Relaxed surfaces of Lu4Hf3O12 (P-1)

Miller indices refer to the conventional cell with roughly a = 6.2 Å, b = 6.3 Å, c = 12.5 Å, alpha = 99.3°, beta = 99.3°, gamma = 99.4°. A slab's termination, or an adsorbate's site, needn't be the most stable one. Unless it was free, the lattice is the bulk crystal's, which may come from another functional.

A (112) slab (24 Hf, 32 Lu and 96 O atoms), relaxed in r2SCAN+rVV10:
152
Lattice="9.5894 0 0 -0.1168 16.5518 0 0 0 26.5258" pbc="T T F"
O 1.988 2.246 7.9
O 4.342 4.754 7.905
O 1.135 5.501 7.854
O 6.478 10.538 7.929
O 8.998 12.827 7.858
O 5.922 13.962 7.986
O 5.233 1.061 8.127
O 7.976 3.142 8.194
O 0.486 9.324 8.185
O 8.123 16.37 8.243
O 3.711 8.147 8.319
O 3.188 11.264 8.269
Lu 9.486 1.674 8.595
Lu 5.834 3.215 8.614
Hf 2.464 4.163 8.614
Hf 6.171 15.909 8.614
Lu 1.6 7.525 8.66
Lu 0.914 11.36 8.675
Hf 7.183 12.377 8.682
Hf 4.683 9.98 8.773
Lu -0.061 14.712 8.949
Hf 3.247 0.882 9.018
Lu 8.807 5.024 8.986
Lu 8.048 9.044 9.025
Lu 3.876 13.302 8.985
Hf 4.871 6.487 9.107
O 1.352 0.031 9.212
O 4.102 15.492 9.207
O 6.535 5.247 9.302
O 6.016 8.31 9.367
O 1.653 13.38 9.365
O 9.143 7.123 9.469
O 3.685 2.761 9.749
O 3.069 5.827 9.841
O 8.385 11.023 9.813
O 5.405 12.009 9.808
O 0.804 3.83 9.922
O 7.77 13.943 10
O 6.361 16.327 10.572
O 9.078 1.65 10.711
O 6.138 2.786 10.73
O 1.698 7.935 10.836
O 4.211 9.892 10.773
O 1.345 11.139 10.871
O 3.233 0.484 11.081
O 5.245 6.584 11.168
O 3.517 13.56 11.216
O 0.4 14.833 11.18
O 8.523 5.311 11.253
O 8.009 8.604 11.281
Lu 1.046 0.364 11.534
Hf 1.524 13.119 11.485
Lu 6.462 4.776 11.599
Hf 9.477 7.191 11.573
Lu 4.574 15.495 11.555
Hf 7.275 1.372 11.702
Lu 5.797 8.603 11.685
Lu 3.994 2.396 11.91
Hf 0.265 3.744 11.947
Hf 2.435 9.611 11.873
Lu 4.938 11.988 11.938
Lu 3.237 6.216 12.005
Lu 8.687 10.603 11.96
Hf 8 14.398 11.988
O 1.754 2.385 12.261
O 1.2 5.615 12.304
O 9.135 12.692 12.297
O 6.033 13.94 12.267
O 4.431 4.403 12.437
O 6.505 10.596 12.399
O 8.238 16.381 12.628
O 8.014 3.019 12.727
O 3.623 8.235 12.842
O 0.677 9.29 12.84
O 5.599 1.126 12.883
O 3.11 11.181 13.013
O 1.738 13.59 13.513
O 8.955 7.092 13.643
O 4.17 15.48 13.686
O 1.225 16.535 13.684
O 6.54 5.199 13.799
O 6.199 8.389 13.898
O 0.533 3.816 14.088
O 7.933 14.174 14.127
O 3.765 2.603 14.221
O 5.302 12.078 14.229
O 3.211 5.833 14.264
O 8.404 10.83 14.259
Lu 1.727 2.002 14.52
Hf 6.437 10.372 14.538
Hf 4.7 4.474 14.578
Lu 0.971 5.823 14.615
Lu -0.09 12.782 14.587
Lu 5.75 14.167 14.566
Hf 2.412 15.159 14.653
Hf 7.279 6.846 14.824
Lu 8.641 16.168 14.841
Lu 8.092 3.442 14.927
Hf 5.077 1.028 14.953
Lu 3.919 7.855 14.992
Lu 0.273 9.275 14.971
Hf 3.324 11.651 15.041
O 6.428 16.166 15.245
O 6.031 2.907 15.273
O 4.448 9.937 15.345
O 1.331 11.21 15.31
O 9.309 1.635 15.358
O 1.731 7.734 15.445
O 3.266 0.284 15.689
O 3.503 13.631 15.655
O 8.416 5.432 15.796
O 5.476 6.568 15.815
O 0.637 14.878 15.753
O 8.076 8.443 15.954
O 6.667 10.827 16.525
O 4.16 4.388 16.604
O 1.896 2.392 16.685
O 9.032 12.761 16.717
O 6.052 13.747 16.712
O 1.279 5.457 16.777
O 5.411 1.095 17.057
O 8.019 2.971 17.224
O 3.194 11.39 17.161
O 8.421 16.46 17.158
O 3.613 8.187 17.314
O 0.746 9.279 17.319
Hf 0.094 1.731 17.419
Lu 5.747 3.194 17.54
Hf 1.717 7.336 17.508
Lu 0.971 11.468 17.541
Lu 6.39 15.726 17.501
Lu 4.909 10.058 17.577
Hf 7.254 12.393 17.844
Hf 0.165 14.79 17.753
Lu 3.365 0.693 17.865
Hf 2.501 4.055 17.912
Lu 8.72 5.004 17.912
Lu 5.067 6.545 17.931
Hf 8.266 8.861 17.912
Lu 3.934 13.41 17.851
O 1.253 0.072 18.207
O 6.578 5.076 18.331
O 6.314 8.4 18.283
O 1.66 13.506 18.257
O 4.361 15.446 18.341
O 9.321 7.157 18.399
O 8.515 10.808 18.54
O 0.622 3.464 18.621
O 2.977 5.972 18.626
O 7.959 14.232 18.597
O 3.83 2.717 18.671
O 5.44 11.943 18.668

A (10-4) slab (24 Hf, 32 Lu and 96 O atoms), relaxed in r2SCAN+rVV10:
152
Lattice="6.3198 0 0 0.1913 25.3755 0 0 0 25.9677" pbc="T T F"
O 1.096 3.843 7.552
O 4.209 16.248 7.613
O 1.023 18.182 7.705
O 1.106 7.273 7.755
O 4.136 2.202 7.886
O 4.222 5.178 7.865
O 4.556 20.125 7.865
O 4.021 9.025 7.989
O 1.282 10.635 8.04
O 1.319 14.697 7.952
O 4.506 23.312 8.032
O 0.863 21.643 8.101
Lu 3.315 18.212 8.257
Hf 0.092 5.546 8.382
Lu 6.192 8.964 8.45
O 5.729 0.1 8.518
Lu 6.249 16.312 8.531
Lu 3.118 21.696 8.454
Lu 3.496 0.148 8.576
Lu 6.187 2.229 8.583
Hf 2.907 3.643 8.563
Lu 3.229 7.01 8.568
Hf 6.438 19.713 8.621
Hf 6.401 23.527 8.631
Hf 3.173 10.739 8.722
Lu 0.474 12.769 8.658
Hf 3.176 14.889 8.753
O 2.709 12.719 8.997
O 2.101 23.957 8.999
O 1.894 1.765 9.131
O 5.151 14.298 9.125
O 5.199 11.172 9.248
O 5.385 7.014 9.41
O 5.25 18.103 9.426
O 1.934 5.415 9.457
O 2.295 19.726 9.473
O 2.581 16.668 9.592
O 5.891 4.083 9.722
O 0.26 9.174 10.548
O 3.416 21.829 10.538
O 2.909 10.45 10.634
O 6.166 23.489 10.609
O 3.51 0.183 10.738
O 3.35 3.4 10.7
O 6.417 20.191 10.696
O 3.087 7.588 10.751
O 0.361 12.783 10.799
O 2.999 14.486 10.95
O 0.227 16.052 10.872
O 5.909 1.666 11.019
Lu 2.405 23.652 11.173
Lu 1.886 1.822 11.316
Hf 5.581 10.951 11.286
Lu 5.203 14.413 11.345
Hf 2.186 20.198 11.447
Lu 5.198 7.469 11.516
Lu 2.35 12.446 11.534
Hf 2.153 16.334 11.541
Lu 5.61 18.2 11.53
Hf 5.265 3.629 11.55
Lu 2.356 5.503 11.582
Lu 5.285 21.711 11.726
Hf 5.47 25.148 11.686
Hf 1.94 8.924 11.752
O 1.533 18.239 11.952
O 0.982 3.838 12.093
O 4.52 5.455 12.062
O 4.084 19.805 12.122
O 0.9 7.146 12.182
O 4.16 16.609 12.215
O 4.439 12.355 12.266
O 1.44 21.988 12.32
O 1.252 25.143 12.281
O 4.698 9.458 12.429
O 0.979 10.788 12.446
O 4.227 23.61 12.482
O 2.284 1.765 13.486
O 5.532 14.587 13.522
O 1.813 15.917 13.539
O 5.071 3.387 13.648
O 5.259 0.232 13.687
O 2.072 13.021 13.701
O 2.427 5.57 13.846
O 2.351 8.767 13.753
O 5.611 18.23 13.785
O 1.991 19.921 13.906
O 5.529 21.537 13.875
O 4.978 7.136 14.016
Lu 1.226 3.665 14.242
Hf 4.571 16.451 14.216
Hf 1.041 0.228 14.282
Lu 0.901 7.176 14.438
Hf 4.358 9.041 14.427
Lu 4.161 12.93 14.434
Lu 4.155 19.872 14.386
Hf 1.246 21.746 14.417
Hf 4.325 5.178 14.521
Lu 1.314 17.906 14.451
Lu 1.308 10.963 14.623
Hf 0.93 14.424 14.682
Lu 4.626 23.554 14.651
Lu 4.106 1.724 14.795
O 0.602 23.71 14.949
O 3.512 10.889 15.018
O 6.284 9.323 15.096
O 6.15 12.593 15.169
O 3.425 17.787 15.217
O 3.001 25.192 15.23
O 0.094 5.184 15.272
O 3.602 14.926 15.334
O 3.161 21.975 15.268
O 0.345 1.886 15.359
O 3.095 3.547 15.43
O 6.252 16.201 15.419
O 0.62 21.293 16.245
O 3.93 8.707 16.376
O 4.216 5.65 16.495
O 1.261 7.272 16.542
O 4.577 19.961 16.511
O 1.126 18.362 16.558
O 1.312 14.203 16.72
O 1.36 11.078 16.842
O 4.618 23.611 16.837
O 4.41 1.418 16.969
O 3.802 12.657 16.971
Hf 3.335 10.486 17.215
Hf 3.339 14.636 17.246
Hf 0.11 1.849 17.337
Hf 0.074 5.662 17.346
Lu 6.037 12.606 17.31
Lu 0.262 9.063 17.436
Lu 3.282 18.365 17.4
Hf 3.604 21.733 17.405
Lu 0.324 23.147 17.384
Lu 3.015 25.228 17.392
O 0.783 25.276 17.449
Lu 3.393 3.68 17.514
Lu 0.32 16.411 17.518
Hf 6.419 19.83 17.585
Lu 3.196 7.163 17.711
O 2.005 2.064 17.936
O 5.648 3.733 17.867
O 5.229 14.74 17.928
O 5.192 10.679 18.016
O 2.49 16.35 17.979
O 1.955 5.251 18.102
O 2.289 20.197 18.103
O 2.375 23.173 18.082
O 5.405 18.103 18.213
O 5.488 7.193 18.263
O 2.303 9.128 18.354
O 5.415 21.533 18.416

A (01-1) slab (12 Hf, 16 Lu and 48 O atoms), relaxed in r2SCAN+rVV10:
76
Lattice="6.2515 0 0 3.05 12.7237 0 0 0 26.0736" pbc="T T F"
O 2.707 8.072 7.579
O 5.821 9.859 7.752
O 8.791 12.038 7.833
O 2.717 0.859 8.033
O 5.629 6.561 7.966
O 5.56 2.248 8.151
Lu 3.664 10.029 8.282
O 4.121 4.558 8.519
Hf 0.69 0.728 8.593
Lu 6.942 8.169 8.566
Lu 6.721 11.573 8.61
Hf 3.647 2.627 8.671
Lu 6.394 4.608 8.65
Hf 3.721 6.707 8.651
O 1.647 3.021 9.114
O 1.801 6.102 9.177
O 4.576 11.635 9.428
O 4.263 8.418 9.637
O 8.005 9.922 9.586
O 0.329 0.939 10.56
O 3.916 2.583 10.644
O 6.371 4.664 10.813
O 6.82 11.943 10.81
O 6.64 7.885 10.898
O 3.998 6.148 11.023
Lu 1.393 2.729 11.27
Lu 1.739 6.274 11.347
Lu 4.704 11.985 11.546
Hf 4.722 8.114 11.571
Hf 7.575 10.069 11.57
Hf 4.61 4.229 11.735
Lu 4.748 0.786 11.853
O 5.508 9.963 12.035
O 2.693 8.497 12.051
O 2.547 4.242 12.349
O 8.958 11.556 12.27
O 2.424 1.172 12.445
O 5.81 2.679 12.547
O 7.674 6.284 13.526
O 4.808 7.791 13.628
O 4.686 4.721 13.725
O 7.576 10.131 13.804
O 4.539 0.466 14.022
O 4.774 11.724 14.038
Lu 2.484 8.177 14.221
Hf 2.622 4.734 14.338
Hf 2.51 0.849 14.502
Lu 5.578 9.702 14.527
Hf 8.958 11.618 14.503
Lu 5.493 2.689 14.727
Lu 5.839 6.234 14.803
O 3.234 2.815 15.05
O 0.593 1.078 15.176
O 7.113 4.299 15.261
O 3.462 9.744 15.263
O 3.316 6.38 15.429
O 6.903 8.024 15.513
O 2.97 0.545 16.436
O 8.528 11.765 16.487
O 5.707 10.052 16.645
O 5.431 2.861 16.896
O 5.586 5.942 16.959
Hf 3.511 2.256 17.423
Lu 7.09 4.356 17.423
Hf 3.585 6.336 17.402
Lu 0.29 0.794 17.507
Hf 6.542 8.235 17.481
Lu 3.561 10.114 17.463
O 3.111 4.405 17.555
Lu 6.618 11.658 17.792
O 1.673 6.715 17.922
O 4.515 8.104 18.04
O 1.604 2.402 18.107
O 7.743 9.649 18.241
O 4.461 11.827 18.321
O 4.525 0.891 18.494

A (2-10) slab (24 Hf, 32 Lu and 96 O atoms), relaxed in r2SCAN+rVV10:
152
Lattice="12.5289 0 0 3.0584 12.7913 0 0 0 26.1951" pbc="T T F"
O 8.819 10.124 7.679
O 2.608 10.215 7.737
O 12.059 0.934 7.808
O 5.632 11.806 7.784
O 5.71 1.19 7.947
O 12.182 11.637 7.888
O 5.809 8.281 8.013
O 12.06 8.576 8.043
O 8.992 2.788 8.117
O 11.85 4.298 8.081
O 2.867 2.733 8.175
O 5.68 4.214 8.245
Lu 9.867 11.937 8.356
Hf 3.637 11.991 8.428
Lu 9.983 0.681 8.637
Lu 0.693 2.636 8.566
Hf 6.97 2.577 8.629
Lu 6.918 10.087 8.638
Lu 3.612 0.708 8.708
Hf 13.294 10.091 8.675
Hf 9.994 4.534 8.763
Lu 12.758 6.573 8.764
Lu 3.803 8.6 8.823
Lu 10.02 8.658 8.767
Hf 3.752 4.438 8.858
Hf 6.493 6.578 8.918
O 8.007 5.155 9.14
O 4.413 6.388 9.148
O 10.591 6.467 9.117
O 14.324 8.107 9.249
O 1.759 4.974 9.319
O 7.834 0.773 9.436
O 8.007 8.006 9.368
O 1.475 0.682 9.562
O 14.318 11.846 9.569
O 4.358 10.498 9.732
O 10.517 10.499 9.738
O 7.901 11.851 9.663
O 6.686 2.861 10.588
O 12.865 2.93 10.659
O 10.189 4.242 10.687
O 10.112 1.288 10.786
O 3.901 4.247 10.773
O 12.911 9.814 10.825
O 3.796 1.167 10.891
O 12.846 6.543 10.906
O 6.544 6.638 10.935
O 6.667 9.631 11.035
O 3.964 8.203 11.143
O 10.096 8.27 11.174
Lu 7.77 4.64 11.364
Hf 1.397 4.673 11.381
Hf 8.032 8.152 11.479
Lu 14.289 8.189 11.469
Lu 7.997 1.171 11.561
Lu 10.863 6.219 11.611
Hf 11 10.147 11.614
Lu 1.696 1.193 11.655
Lu 4.567 6.16 11.717
Hf 4.757 10.062 11.659
Lu 13.903 12.024 11.657
Hf 7.63 12.096 11.661
Lu 4.893 2.681 11.918
Hf 11.11 2.685 11.884
O 8.977 10.539 12.15
O 5.595 11.922 12.085
O 11.749 11.974 12.144
O 5.987 0.723 12.288
O 12.19 0.911 12.291
O 8.781 6.262 12.332
O 2.727 10.37 12.255
O 2.472 6.105 12.402
O 8.772 3.048 12.477
O 2.297 3.174 12.548
O 12.17 4.517 12.542
O 5.958 4.525 12.688
O 7.639 8.35 13.507
O 11.3 9.701 13.647
O 13.956 8.358 13.653
O 4.825 9.826 13.718
O 11.125 6.769 13.793
O 10.87 2.504 13.94
O 4.816 6.613 13.863
O 13.936 11.963 13.904
O 7.61 12.152 13.907
O 4.62 2.335 14.045
O 1.848 0.901 14.051
O 8.002 0.953 14.11
Hf 2.486 10.189 14.311
Lu 8.704 10.193 14.278
Hf 5.967 0.779 14.534
Lu 12.223 0.85 14.539
Hf 8.84 2.812 14.536
Lu 9.03 6.715 14.478
Lu 11.9 11.682 14.54
Hf 2.597 2.728 14.582
Lu 2.734 6.656 14.584
Lu 5.6 11.704 14.634
Hf 5.565 4.723 14.716
Lu 11.837 4.686 14.726
Lu 5.827 8.234 14.831
Hf 12.2 8.201 14.814
O 3.501 4.605 15.021
O 9.633 4.671 15.052
O 6.93 3.243 15.16
O 7.053 6.237 15.261
O 13.28 6.332 15.289
O 9.8 11.708 15.304
O 13.215 3.061 15.37
O 9.696 8.628 15.422
O 3.485 11.586 15.409
O 3.408 8.633 15.508
O 13.261 9.945 15.536
O 6.911 10.014 15.607
O 5.696 1.023 16.532
O 3.08 2.375 16.457
O 9.239 2.376 16.463
O 11.808 1.029 16.626
O 12.122 12.193 16.633
O 5.59 4.869 16.828
O 5.763 12.102 16.759
O 11.802 4.768 16.947
O 11.838 7.901 16.876
O 9.184 6.487 17.047
O 3.006 6.408 17.078
O 5.59 7.719 17.055
Hf 7.104 6.296 17.277
Hf 9.844 8.436 17.337
Lu 3.577 4.217 17.428
Lu 9.794 4.274 17.372
Lu 13.368 6.301 17.431
Hf 3.603 8.34 17.432
Hf 12.832 2.783 17.52
Lu 9.985 12.167 17.487
Lu 6.679 2.788 17.557
Lu 12.904 10.238 17.63
Hf 6.627 10.298 17.567
Lu 3.614 12.194 17.558
Lu 3.73 0.937 17.839
Hf 9.96 0.883 17.767
O 7.917 8.66 17.95
O 10.73 10.141 18.02
O 14.276 8.577 18.114
O 4.605 10.087 18.078
O 1.537 4.299 18.153
O 7.788 4.594 18.182
O 7.887 11.685 18.248
O 1.415 1.237 18.307
O 7.965 1.069 18.411
O 14.067 11.94 18.387
O 10.989 2.659 18.458
O 4.778 2.751 18.516

A (01-1) slab (12 Hf, 16 Lu and 48 O atoms), relaxed in r2SCAN+rVV10:
76
Lattice="6.2515 0 0 3.05 12.7237 0 0 0 26.2441" pbc="T T F"
O 1.564 2.718 7.709
O 4.83 4.592 7.764
O 7.562 6.561 7.95
O 4.748 0.885 7.997
O 4.975 8.08 8.224
O 7.657 9.912 8.16
Lu 2.543 4.562 8.337
Lu 2.722 8.118 8.527
Lu 5.866 2.714 8.654
Hf 5.713 6.101 8.722
Lu 2.718 1.234 8.79
Hf 5.739 9.887 8.853
Hf 8.443 11.918 8.905
O 3.786 10.485 9.076
O 6.394 11.817 9.31
O 0.714 0.668 9.41
O 3.557 6.17 9.493
O 3.469 3.066 9.626
O 6.868 4.508 9.568
O 2.43 8.251 10.601
O 5.747 6.604 10.79
O 5.833 9.635 10.78
O 8.572 11.991 10.933
O 5.607 2.319 11.097
O 2.83 0.892 11.207
Lu 3.502 10.01 11.402
Hf 0.757 0.84 11.527
Hf 3.67 6.587 11.454
Hf 3.671 2.777 11.626
Lu 6.521 4.61 11.682
Lu 6.597 11.552 11.706
Lu 6.872 8.062 11.921
O 4.303 4.688 11.962
O 1.655 2.97 12.164
O 1.831 6.178 12.281
O 4.516 11.633 12.363
O 4.327 8.262 12.531
O 7.933 9.902 12.68
O 0.334 0.941 13.564
O 3.939 2.581 13.713
O 6.801 11.935 13.881
O 6.435 4.665 13.963
O 6.611 7.874 14.08
Lu 1.395 2.782 14.323
O 3.964 6.155 14.282
Lu 4.719 12.015 14.538
Lu 1.746 6.233 14.563
Hf 4.596 8.067 14.618
Hf 7.509 10.003 14.717
Lu 4.765 0.834 14.842
Hf 4.597 4.256 14.79
O 5.437 9.951 15.037
O 2.659 8.524 15.147
O 8.997 11.576 15.311
O 2.434 1.208 15.464
O 2.519 4.239 15.454
O 5.836 2.593 15.643
O 4.797 7.777 16.618
O 7.651 6.336 16.676
O 4.71 4.673 16.751
O 7.552 10.175 16.834
O 4.922 11.75 16.934
O 4.481 0.359 17.168
Hf 2.873 11.649 17.34
Hf 2.528 0.956 17.391
Hf 2.553 4.743 17.523
Lu 5.548 9.609 17.454
Lu 2.401 8.13 17.591
Lu 5.545 2.725 17.717
Lu 5.723 6.281 17.907
O 3.292 2.764 18.02
O 0.61 0.931 18.085
O 3.518 9.958 18.247
O 6.956 4.283 18.294
O 3.436 6.252 18.48
O 6.703 8.126 18.535

A (001) slab (6 Hf, 8 Lu and 24 O atoms), relaxed in r2SCAN+rVV10:
38
Lattice="6.2515 0 0 -1.0346 6.2346 0 0 0 26.5075" pbc="T T F"
O 0.923 1.118 7.599
O 3.412 5.908 7.712
Hf 2.555 0.322 8.179
O 1.216 4.492 8.345
Lu 3.296 3.999 8.615
O 3.692 1.921 8.939
Lu 5.725 0.785 9.121
O 4.822 4.861 9.822
O 1.892 0.16 10.078
Hf 0.49 4.343 10.257
O 0.346 2.352 10.51
O 2.54 4.012 10.748
Lu 2.793 1.813 11.119
O 4.608 0.579 11.27
Hf 3.933 4.976 12.091
O -0.289 4.519 12.167
Lu 5.883 2.024 12.565
O 3.902 2.859 12.849
O 1.728 1.373 12.903
O 5.71 0.067 13.604
O 2.501 4.816 13.658
Lu 0.52 5.651 13.943
O 0.44 3.156 14.341
Hf 2.47 2.699 14.417
O 2.83 0.862 15.237
Lu 3.61 5.862 15.388
O 3.863 3.663 15.76
O -0.195 5.323 15.997
Hf -0.338 3.332 16.251
O 5.545 1.281 16.43
O 1.58 2.814 16.685
Lu 1.713 0.655 17.387
O 2.711 5.754 17.569
Lu 3.107 3.676 17.892
O 5.187 3.183 18.163
Hf 4.882 1.119 18.328
O 2.991 1.767 18.795
O 0.263 0.322 18.909

A (112) slab (36 Hf, 48 Lu and 144 O atoms), relaxed in r2SCAN+rVV10 with the first 76 atoms held:
228
Lattice="9.5894 0 0 -0.1168 16.5518 0 0 0 32.4836" pbc="T T F"
O 8.968 7.129 13.649
O 1.748 13.556 13.578
O 1.228 16.54 13.743
O 6.549 5.16 13.79
O 6.155 8.369 13.847
O 4.22 15.496 13.757
O 0.544 3.831 14.109
O 7.973 14.18 14.14
O 3.758 2.589 14.235
O 3.213 5.813 14.248
O 5.302 12.081 14.225
O 8.348 10.846 14.256
Hf 6.388 10.331 14.523
Lu 1.705 2.003 14.579
Hf 4.727 4.463 14.566
Lu 0.985 5.859 14.614
Lu -0.076 12.755 14.598
Lu 5.784 14.175 14.58
Hf 2.422 15.153 14.705
Hf 7.265 6.852 14.8
Hf 5.077 0.99 14.939
Lu 8.099 3.45 14.925
Lu 3.904 7.83 14.925
Lu 0.174 9.25 14.906
Lu 8.702 16.146 14.891
Hf 3.299 11.674 14.982
O 1.339 11.159 15.249
O 6.046 2.864 15.27
O 4.385 9.924 15.279
O 6.474 16.192 15.257
O 9.26 1.622 15.396
O 1.714 7.825 15.364
O 3.255 0.293 15.715
O 5.467 6.509 15.748
O 3.532 13.636 15.657
O 8.459 5.465 15.762
O 7.939 8.449 15.927
O 0.719 14.876 15.855
O 4.218 4.364 16.628
O 6.587 10.791 16.557
O 9.06 12.731 16.736
O 6.067 13.775 16.722
O 1.799 2.395 16.769
O 1.406 5.604 16.826
O 5.384 1.066 17.088
O 3.223 11.415 17.119
O 8.053 3.048 17.227
O 3.598 8.081 17.235
O 0.552 9.316 17.204
O 8.48 16.376 17.214
Hf 9.566 1.698 17.545
Hf 1.638 7.566 17.502
Lu 5.824 3.094 17.593
Lu 4.763 9.99 17.577
Lu 1.034 11.41 17.559
Lu 6.428 15.79 17.558
Hf 7.261 12.388 17.683
Hf 2.515 4.087 17.779
Lu 3.349 0.685 17.904
Lu 8.743 5.065 17.904
Lu 5.013 6.485 17.885
Lu 3.953 13.381 17.87
Hf 0.21 14.777 17.918
Hf 8.138 8.909 17.961
O 1.297 0.099 18.249
O 6.179 8.394 18.228
O 1.724 13.427 18.236
O 6.553 5.06 18.343
O 9.225 7.159 18.258
O 4.393 15.409 18.375
O 8.371 10.871 18.636
O 3.709 2.7 18.741
O 0.717 3.744 18.727
O 7.978 14.08 18.694
O 5.558 12.111 18.834
O 3.189 5.684 18.906
O 1.988 2.234 7.914
O 4.341 4.735 7.902
O 1.13 5.485 7.853
O 6.472 10.55 7.923
O 9.004 12.838 7.866
O 5.929 13.974 7.995
O 5.235 1.06 8.138
O 7.983 3.131 8.205
O 0.486 9.33 8.175
O 3.704 8.142 8.291
O 3.192 11.279 8.252
O 8.131 16.361 8.255
Lu 9.488 1.657 8.605
Lu 5.841 3.203 8.619
Hf 2.463 4.151 8.616
Lu 1.593 7.52 8.643
Hf 6.177 15.915 8.628
Hf 4.67 9.974 8.743
Lu 0.921 11.369 8.666
Hf 7.184 12.385 8.684
Hf 3.246 0.875 9.042
Lu 8.811 5.017 8.991
Lu 8.043 9.045 9.005
Lu 3.882 13.318 8.999
Lu -0.047 14.707 8.975
Hf 4.872 6.476 9.086
O 1.357 0.022 9.234
O 4.113 15.5 9.231
O 6.537 5.242 9.289
O 6.011 8.3 9.333
O 1.666 13.379 9.387
O 9.135 7.124 9.454
O 3.682 2.756 9.767
O 3.066 5.827 9.824
O 8.375 11.022 9.804
O 5.409 12.027 9.813
O 0.814 3.835 9.943
O 7.788 13.933 10.024
O 6.38 16.323 10.588
O 9.082 1.635 10.715
O 6.151 2.779 10.734
O 4.196 9.885 10.733
O 1.688 7.934 10.81
O 1.342 11.144 10.845
O 3.228 0.477 11.108
O 5.242 6.571 11.146
O 3.529 13.59 11.243
O 0.429 14.821 11.217
O 8.523 5.321 11.258
O 7.988 8.605 11.258
Hf 1.551 13.1 11.515
Lu 1.041 0.36 11.575
Lu 6.466 4.769 11.588
Hf 9.47 7.211 11.562
Lu 5.776 8.598 11.644
Lu 4.596 15.521 11.598
Hf 7.29 1.369 11.717
Hf 2.421 9.615 11.84
Lu 3.978 2.39 11.929
Lu 8.654 10.615 11.938
Lu 4.953 12.011 11.932
Hf 0.274 3.754 11.963
Lu 3.233 6.202 11.981
Hf 8.027 14.402 12.008
O 1.742 2.377 12.296
O 1.192 5.634 12.315
O 9.155 12.683 12.314
O 6.054 13.951 12.29
O 4.436 4.395 12.437
O 6.476 10.578 12.395
O 8.266 16.383 12.647
O 8.033 3.018 12.728
O 3.603 8.224 12.79
O 0.642 9.307 12.779
O 5.585 1.109 12.87
O 3.105 11.216 12.944
O 1.832 8.024 19.54
O 9.058 1.579 19.614
O 4.295 9.933 19.704
O 1.334 11.016 19.693
O 6.261 2.857 19.837
O 6.494 16.222 19.756
O 0.501 14.845 20.047
O 8.05 8.662 20.088
O 3.312 0.311 20.188
O 8.472 5.289 20.193
O 5.371 6.557 20.17
O 3.745 13.606 20.168
Hf 6.5 4.838 20.476
Lu 5.872 8.625 20.545
Lu 1.705 13.038 20.503
Hf 4.663 15.486 20.52
Lu 1.076 0.298 20.555
Lu -0.015 7.229 20.551
Hf 2.516 9.625 20.644
Hf 7.353 1.319 20.767
Lu 8.751 10.642 20.84
Lu 4.013 2.328 20.909
Lu 0.341 3.719 20.886
Hf 5.057 12.029 20.922
Lu 8.061 14.471 20.896
Hf 3.386 6.14 20.968
O 1.408 5.65 21.241
O 6.538 10.635 21.225
O 6.004 13.919 21.226
O 4.508 4.419 21.267
O 9.285 12.669 21.338
O 1.826 2.211 21.375
O 3.595 8.096 21.639
O 3.249 11.306 21.674
O 8.375 16.461 21.749
O 5.561 1.054 21.769
O 0.741 9.355 21.75
O 8.147 2.917 21.896
O 6.739 5.307 22.46
O 4.123 15.405 22.541
O 9.118 7.213 22.671
O 6.151 8.218 22.68
O 1.871 13.413 22.66
O 1.255 16.484 22.716
O 5.391 12.116 23.03
O 3.271 5.861 23.096
O 3.697 2.666 23.25
O 8.515 10.94 23.151
O 7.989 13.998 23.195
O 0.824 3.74 23.252
Hf 1.808 1.813 23.442
Hf 0.065 12.764 23.398
Lu 4.984 4.533 23.508
Lu 1.056 5.922 23.485
Lu 6.484 10.195 23.479
Lu 5.716 14.223 23.492
Hf 0.268 9.266 23.741
Hf 7.342 6.855 23.8
Lu 4.016 7.871 23.818
Lu 3.344 11.72 23.841
Lu 5.156 1.032 23.879
Hf 8.349 3.325 23.855
Hf 2.474 15.089 23.867
Lu 8.685 16.037 23.864
O 6.395 2.879 24.228
O 1.745 7.961 24.232
O 1.233 11.098 24.193
O 9.408 1.628 24.345
O 4.451 9.91 24.308
O 6.544 16.109 24.279
O 8.598 5.266 24.489
O 3.066 0.454 24.57
O 5.523 6.402 24.618
O 8.055 8.69 24.56
O 3.807 13.755 24.631
O 0.596 14.505 24.581
